Relaxed structures: Mo0.5W0.5Se2 on SnS

In the stack, the two sheets are strained by up to about 3% to share a cell.

The stack (Mo8S18Se32Sn18W8), relaxed in r2SCAN+rVV10:
84
Lattice="11.6798 0 0 0 13.1352 0 0 0 23.6692" pbc="T T F"
Sn 1.945 2.409 7
Sn 5.838 2.403 7.009
Sn 9.736 2.403 7.007
Sn 1.943 6.782 7.008
Sn 5.842 6.775 7.01
Sn 9.733 6.778 6.997
Sn 1.943 11.154 7.001
Sn 5.843 11.157 7.01
Sn 9.734 11.167 6.998
S 3.895 4.173 7.403
S 7.787 4.16 7.39
S 11.677 4.164 7.412
S 3.899 8.536 7.405
S 7.787 8.544 7.387
S 11.674 8.541 7.411
S 0.007 12.919 7.417
S 3.891 12.916 7.364
S 7.781 12.921 7.418
S 1.949 1.992 9.546
S 9.729 6.355 9.548
S 9.737 10.769 9.545
S 5.83 1.981 9.567
S 9.737 1.971 9.564
S 1.93 6.37 9.563
S 5.86 6.359 9.573
S 1.946 10.723 9.559
S 5.837 10.733 9.573
Sn 3.879 0.196 9.909
Sn 3.888 4.609 9.949
Sn 7.798 4.571 9.943
Sn 7.807 8.979 9.931
Sn 0.011 0.211 9.967
Sn 7.786 0.216 9.97
Sn 11.674 4.588 9.961
Sn 3.89 8.95 9.958
Sn 11.665 8.975 9.956
Se 10.039 0.17 13.342
Se 1.289 1.81 13.337
Se 7.129 1.815 13.34
Se 10.04 3.455 13.337
Se 1.298 5.093 13.341
Se 4.208 6.737 13.344
Se 10.043 6.74 13.337
Se 1.303 8.379 13.34
Se 10.04 10.018 13.34
Se 1.291 11.664 13.334
Se 7.125 11.653 13.342
Se 4.214 0.174 13.378
Se 4.21 3.441 13.362
Se 7.115 5.107 13.362
Se 7.111 8.374 13.365
Se 4.208 10.031 13.358
Mo 0.309 0.168 14.996
Mo 6.163 0.169 15.01
W 3.213 1.813 15.017
W 9.056 1.814 14.999
Mo 0.309 3.454 14.995
Mo 6.154 3.451 15.013
W 3.221 5.094 15.005
W 9.057 5.098 14.998
Mo 0.315 6.738 14.994
Mo 6.141 6.738 15.024
W 3.222 8.379 15.005
W 9.054 8.378 15
Mo 0.313 10.02 14.994
Mo 6.15 10.024 15.016
W 3.212 11.665 15.012
W 9.053 11.661 14.999
Se 10.048 10.02 16.65
Se 4.209 0.17 16.666
Se 10.044 0.169 16.65
Se 1.277 1.812 16.66
Se 7.136 1.811 16.666
Se 4.206 3.454 16.667
Se 10.047 3.456 16.651
Se 1.287 5.095 16.654
Se 7.133 5.094 16.668
Se 4.195 6.736 16.667
Se 10.048 6.738 16.651
Se 1.288 8.38 16.655
Se 7.132 8.381 16.672
Se 4.201 10.022 16.665
Se 1.28 11.662 16.659
Se 7.135 11.663 16.668
